Relaxed point defects in Lu2NNb3 (P4/nmm)

Each is one defect in a periodic cell, named by the atoms that it adds and removes. Nearby atoms may have rearranged, and its site needn't be the most stable one. Unless it was free, the lattice is the bulk crystal's, which may come from another functional.

One interstitial He atom (HeLu32N16Nb48, net moment 0.6 μB), relaxed in r2SCAN with the lattice free:
97
Lattice="6.7178 -0.0052 -0.0001 -6.7229 6.7212 -0.0041 -16.8073 16.7776 38.58" pbc="T T T"
Lu 0.946 0.935 1.179
Lu 4.305 0.931 1.178
N -0.735 2.615 1.214
N 2.624 2.613 1.214
Lu -2.416 4.296 1.176
Lu 0.943 4.293 1.176
N -4.096 5.976 1.214
N -0.737 5.973 1.214
Lu -0.736 2.617 3.476
Lu 2.623 2.614 3.476
Lu -4.098 5.978 3.474
Lu -0.739 5.975 3.474
N -2.417 4.297 3.621
N 0.942 4.296 3.622
N -5.778 7.658 3.62
N -2.419 7.656 3.619
Lu -2.42 4.3 5.907
Lu 0.939 4.296 5.909
Lu -5.781 7.662 5.906
Lu -2.422 7.657 5.907
Lu -4.109 5.987 8.434
Lu -0.74 5.986 8.433
Lu -7.471 9.348 8.433
Lu -4.101 9.347 8.432
Nb -2.437 7.637 10.449
Nb -5.788 7.69 10.448
Nb -5.799 11 10.448
Nb -9.15 11.052 10.446
Nb -4.161 5.892 11.927
Nb -0.801 5.89 11.931
Nb -4.162 9.25 11.929
Nb -7.524 9.252 11.925
Nb -5.891 7.483 13.563
Nb -2.534 7.471 13.564
Nb -9.253 10.843 13.562
Nb -5.896 10.832 13.561
Nb -7.641 9.066 15.219
Nb -4.281 9.064 15.22
Nb -11.002 12.426 15.216
Nb -7.643 12.424 15.218
Nb -9.4 10.669 16.814
Nb -6.041 10.666 16.812
Nb -12.761 14.03 16.812
Nb -9.402 14.025 16.813
Nb -7.788 8.943 18.437
Nb -4.426 8.941 18.435
Nb -11.15 12.303 18.435
Nb -7.786 12.301 18.433
Nb -9.492 10.622 20.061
Nb -6.134 10.622 20.061
Nb -12.853 13.983 20.059
Nb -9.495 13.983 20.062
Nb -11.139 12.347 21.681
Nb -7.778 12.346 21.68
Nb -14.501 15.708 21.681
Nb -11.142 15.707 21.683
Nb -9.381 10.737 23.276
Nb -6.022 10.743 23.276
Nb -12.742 14.1 23.279
Nb -9.383 14.101 23.273
Nb -10.961 12.501 24.927
Nb -7.626 12.496 24.929
Nb -14.329 15.864 24.939
Nb -10.984 15.858 24.935
Nb -12.576 14.263 26.569
Nb -9.216 14.259 26.558
Nb -15.936 17.611 26.571
Nb -12.579 17.613 26.557
Nb -7.52 12.65 28.033
Nb -10.759 12.663 28.03
Nb -14.113 16.022 28.067
Nb -10.889 16.009 28.061
Lu -12.498 14.266 30.001
Lu -12.495 17.786 30.001
Lu -9.138 14.35 30.128
Lu -15.858 17.698 30.119
He -12.499 16.023 31.406
Lu -17.545 19.388 32.665
Lu -14.174 19.383 32.662
Lu -14.207 16.026 32.774
Lu -10.796 16.026 32.772
N -14.199 16.028 35.012
N -10.801 16.026 35.011
N -17.547 19.389 34.977
N -14.175 19.386 34.977
Lu -12.501 17.709 35.139
Lu -19.222 21.067 35.137
Lu -15.86 17.723 35.153
Lu -15.863 21.052 35.151
N -15.86 17.714 37.407
N -12.502 17.707 37.402
Lu -17.544 19.391 37.449
Lu -14.179 19.388 37.449
N -19.222 21.072 37.4
N -15.863 21.065 37.405
Lu -17.543 22.749 37.443
Lu -20.903 22.751 37.443
